Relaxed surfaces of FeCo7 (Fm-3m)

Miller indices refer to the conventional cell with roughly a = 7.1 Å. A slab's termination, or an adsorbate's site, needn't be the most stable one. Unless it was free, the lattice is the bulk crystal's, which may come from another functional.

A (111) slab (14 Co and 2 Fe atoms, net moment 29 μB), relaxed in RPBE with the first 8 atoms held:
16
Lattice="5.0456 0 0 -2.5228 4.3696 0 0 0 20.3195" pbc="T T F"
Co 1.269 0.733 5.877
Co 3.777 0.733 5.877
Co 0 2.913 5.919
Co 2.523 2.904 5.877
Fe 0 0 7.88
Co 2.523 0 7.88
Co -1.261 2.185 7.88
Co 1.261 2.185 7.88
Co 2.523 1.457 9.948
Co 0 1.457 9.969
Co -1.261 3.641 9.969
Co 1.261 3.641 9.969
Co 1.26 0.728 11.948
Co 3.785 0.728 11.948
Co 2.523 2.914 11.948
Fe 0 2.913 12.021

A (111) slab with H added as an adsorbate (14 Co, 2 Fe and 1 H atoms, net moment 29.9 μB), relaxed in RPBE with the first 8 atoms held:
17
Lattice="5.0456 0 0 -2.5228 4.3696 0 0 0 20.3195" pbc="T T F"
Co 1.269 0.733 5.877
Co 3.777 0.733 5.877
Co 0 2.913 5.919
Co 2.523 2.904 5.877
Fe 0 0 7.88
Co 2.523 0 7.88
Co -1.261 2.185 7.88
Co 1.261 2.185 7.88
Co 0 1.457 9.969
Co 2.523 1.457 9.979
Co -1.261 3.641 9.969
Co 1.261 3.641 9.969
Co 1.268 0.732 11.976
Co 3.777 0.732 11.976
Fe 0 2.913 12.018
Co 2.523 2.905 11.976
H 0 0 12.929

A (111) slab with H added as an adsorbate (14 Co, 2 Fe and 1 H atoms, net moment 29.8 μB), relaxed in RPBE with the first 8 atoms held:
17
Lattice="5.0456 0 0 -2.5228 4.3696 0 0 0 20.3195" pbc="T T F"
Co 1.269 0.733 5.877
Co 3.777 0.733 5.877
Co 0 2.913 5.919
Co 2.523 2.904 5.877
Fe 0 0 7.88
Co 2.523 0 7.88
Co -1.261 2.185 7.88
Co 1.261 2.185 7.88
Co -0.001 1.454 9.97
Co 2.523 1.456 9.955
Co -1.265 3.642 9.97
Co 1.255 3.638 10
Co 1.259 0.727 11.944
Co 3.789 0.719 11.983
Fe 0.012 2.92 12.041
Co 2.517 2.922 11.983
H 3.714 2.144 12.965

A (111) slab with H added as an adsorbate (14 Co, 2 Fe and 1 H atoms, net moment 29.9 μB), relaxed in RPBE with the first 8 atoms held:
17
Lattice="5.0456 0 0 -2.5228 4.3696 0 0 0 20.3195" pbc="T T F"
Co 1.269 0.733 5.877
Co 3.777 0.733 5.877
Co 0 2.913 5.919
Co 2.523 2.904 5.877
Fe 0 0 7.88
Co 2.523 0 7.88
Co -1.261 2.185 7.88
Co 1.261 2.185 7.88
Co -0.004 1.461 9.977
Co 2.526 1.459 9.967
Co -1.26 3.636 9.977
Co 1.265 3.644 9.965
Co 1.251 0.723 11.95
Co 3.78 0.743 11.979
Fe 0.001 2.914 12.031
Co 2.533 2.903 11.979
H 1.347 3.691 12.99

A (111) slab with O added as an adsorbate (14 Co, 2 Fe and 1 O atoms, net moment 29.4 μB), relaxed in RPBE with the first 8 atoms held:
17
Lattice="5.0456 0 0 -2.5228 4.3696 0 0 0 20.3195" pbc="T T F"
Co 1.269 0.733 5.877
Co 3.777 0.733 5.877
Co 0 2.913 5.919
Co 2.523 2.904 5.877
Fe 0 0 7.88
Co 2.523 0 7.88
Co -1.261 2.185 7.88
Co 1.261 2.185 7.88
Co 2.523 1.431 9.95
Co 0 1.462 9.987
Co -1.249 3.648 9.964
Co 1.249 3.648 9.964
Co 2.523 2.903 11.853
Co 1.238 0.712 12.026
Co 3.808 0.712 12.026
Fe 0 2.85 12.093
O 0 4.356 13.192

A (111) slab with O added as an adsorbate (14 Co, 2 Fe and 1 O atoms, net moment 29.1 μB), relaxed in RPBE with the first 8 atoms held:
17
Lattice="5.0456 0 0 -2.5228 4.3696 0 0 0 20.3195" pbc="T T F"
Co 1.269 0.733 5.877
Co 3.777 0.733 5.877
Co 0 2.913 5.919
Co 2.523 2.904 5.877
Fe 0 0 7.88
Co 2.523 0 7.88
Co -1.261 2.185 7.88
Co 1.261 2.185 7.88
Co -0.018 1.457 9.96
Co 2.536 1.464 9.954
Co -1.27 3.625 9.96
Co 1.248 3.634 9.985
Co 1.256 0.726 11.878
Co 3.777 0.771 12.002
Co 2.556 2.885 12.002
Fe -0.018 2.903 12.066
O 1.289 3.657 13.148

A (111) slab with O added as an adsorbate (14 Co, 2 Fe and 1 O atoms, net moment 29.1 μB), relaxed in RPBE with the first 8 atoms held:
17
Lattice="5.0456 0 0 -2.5228 4.3696 0 0 0 20.3195" pbc="T T F"
Co 1.269 0.733 5.877
Co 3.777 0.733 5.877
Co 0 2.913 5.919
Co 2.523 2.904 5.877
Fe 0 0 7.88
Co 2.523 0 7.88
Co -1.261 2.185 7.88
Co 1.261 2.185 7.88
Co 0 1.443 9.963
Co 2.523 1.457 9.954
Co -1.273 3.648 9.963
Co 1.273 3.648 9.963
Co 1.228 0.709 11.998
Co 3.818 0.709 11.998
Fe 0 2.913 11.959
Co 2.523 2.952 11.998
O 2.523 1.457 13.107
